Relaxed crystal structures

KGe2Cl5 (I4/mcm), relaxed in r2SCAN+rVV10:
{"group": "I4/mcm", "cell": {"a": 7.837, "c": 13.242}, "sites": [["K", "4a", 0, 0, 0.25], ["Ge", "8h", 0.2031, 0.7031, 0], ["Cl", "4c", 0, 0, 0], ["Cl", "16l", 0.1607, 0.6607, 0.3657]]}

K3SiCl6 (P-1), relaxed in r2SCAN+rVV10:
{"group": "P-1", "cell": {"a": 6.151, "b": 6.18, "c": 16.829, "alpha": 80.01, "beta": 85.39, "gamma": 90.14}, "sites": [["K", "1a", 0, 0, 0], ["K", "1e", 0.5, 0.5, 0], ["K", "2i", 0.457, 0.9128, 0.1876], ["K", "2i", 0.9623, 0.4112, 0.1869], ["Si", "2i", 0.9518, 0.9392, 0.4421], ["Cl", "1d", 0.5, 0, 0], ["Cl", "1c", 0, 0.5, 0], ["Cl", "2i", 0.9552, 0.909, 0.1882], ["Cl", "2i", 0.4602, 0.4111, 0.1914], ["Cl", "2i", 0.2323, 0.8622, 0.3812], ["Cl", "2i", 0.7867, 0.1802, 0.3744], ["Cl", "2i", 0.7527, 0.6699, 0.4738]]}

KTl3CuCl5 (Amm2), relaxed in r2SCAN+rVV10:
{"group": "Amm2", "cell": {"a": 35.833, "b": 5.358, "c": 5.372}, "sites": [["K", "4c", 0.3698, 0, 0.5], ["Tl", "4c", 0.0529, 0, 0.4983], ["Tl", "4c", 0.1588, 0, 0.4982], ["Tl", "4c", 0.2647, 0, 0.4974], ["Cu", "4c", 0.4636, 0, 0.253], ["Cl", "2a", 0, 0, -0.0017], ["Cl", "4c", 0.1059, 0, -0.0018], ["Cl", "4c", 0.2118, 0, -0.0023], ["Cl", "4c", 0.3186, 0, -0.0029], ["Cl", "4c", 0.418, 0, -0.0019], ["Cl", "2b", 0.5, 0, 0.5696]]}

KTl3CuCl5 (P-4m2), relaxed in r2SCAN+rVV10:
{"group": "P-4m2", "cell": {"a": 3.782, "c": 35.401}, "sites": [["K", "2f", 0.5, 0.5, 0.3752], ["Tl", "2f", 0.5, 0.5, 0.0537], ["Tl", "2f", 0.5, 0.5, 0.1612], ["Tl", "2f", 0.5, 0.5, 0.2686], ["Cu", "2g", 0, 0.5, 0.4626], ["Cl", "1a", 0, 0, 0], ["Cl", "2e", 0, 0, 0.1074], ["Cl", "2e", 0, 0, 0.2149], ["Cl", "2e", 0, 0, 0.3233], ["Cl", "2e", 0, 0, 0.4247], ["Cl", "1c", 0.5, 0.5, 0.5]]}

KTl2ZnCl5 (P21), relaxed in r2SCAN+rVV10:
{"group": "P2_1", "cell": {"a": 5.386, "b": 5.384, "c": 16.354, "beta": 89.89}, "sites": [["Tl", "2a", 0.2506, 0.7586, -0.0039], ["K", "2a", 0.2619, 0.7418, 0.2312], ["Tl", "2a", 0.7551, 0.25, 0.2304], ["Zn", "2a", 0.001, 0.0024, 0.4259], ["Cl", "2a", 0.247, 0.2535, 0.1168], ["Cl", "2a", 0.7532, 0.7585, 0.1168], ["Cl", "2a", 0.2423, 0.2327, 0.3404], ["Cl", "2a", 0.7679, 0.7648, 0.3403], ["Cl", "2a", 0.2531, 0.753, 0.5007]]}

KTlZnCl4 (P21/m), relaxed in r2SCAN+rVV10:
{"group": "P2_1/m", "cell": {"a": 6.621, "b": 6.919, "c": 8.961, "beta": 110.05}, "sites": [["K", "2e", 0.6983, 0.25, 0.0359], ["Tl", "2e", 0.799, 0.25, 0.5834], ["Zn", "2e", 0.298, 0.25, 0.2167], ["Cl", "2e", 0.1276, 0.25, 0.9495], ["Cl", "2e", 0.0751, 0.25, 0.3556], ["Cl", "4f", 0.5236, 0.994, 0.276]]}

K2Tl4Cu3Cl10 (Pmm2), relaxed in r2SCAN+rVV10:
{"group": "Pmm2", "cell": {"a": 3.764, "b": 7.619, "c": 16.348}, "sites": [["Tl", "1a", 0, 0, 0], ["K", "1b", 0, 0.5, 0.0064], ["K", "1a", 0, 0, 0.2201], ["Tl", "1b", 0, 0.5, 0.2531], ["Tl", "1a", 0, 0, 0.7716], ["Tl", "1b", 0, 0.5, 0.7693], ["Cu", "1c", 0.5, 0, 0.4181], ["Cu", "2g", 0, 0.2851, 0.5658], ["Cl", "2h", 0.5, 0.2465, 0.1074], ["Cl", "2h", 0.5, 0.2292, 0.3324], ["Cl", "1a", 0, 0, 0.5018], ["Cl", "1b", 0, 0.5, 0.4763], ["Cl", "2h", 0.5, 0.25, 0.6467], ["Cl", "2h", 0.5, 0.2581, 0.8783]]}

K2Tl4Cu3Cl10 (Pmm2), relaxed in r2SCAN:
{"group": "Pmm2", "cell": {"a": 3.811, "b": 7.737, "c": 16.536}, "sites": [["Tl", "1a", 0, 0, 0], ["K", "1b", 0, 0.5, 0.0089], ["K", "1a", 0, 0, 0.219], ["Tl", "1b", 0, 0.5, 0.2614], ["Tl", "1a", 0, 0, 0.7724], ["Tl", "1b", 0, 0.5, 0.7697], ["Cu", "1c", 0.5, 0, 0.4181], ["Cu", "2g", 0, 0.28, 0.5665], ["Cl", "2h", 0.5, 0.2436, 0.1058], ["Cl", "2h", 0.5, 0.2256, 0.3324], ["Cl", "1a", 0, 0, 0.5001], ["Cl", "1b", 0, 0.5, 0.4811], ["Cl", "2h", 0.5, 0.2483, 0.6451], ["Cl", "2h", 0.5, 0.2585, 0.8763]]}
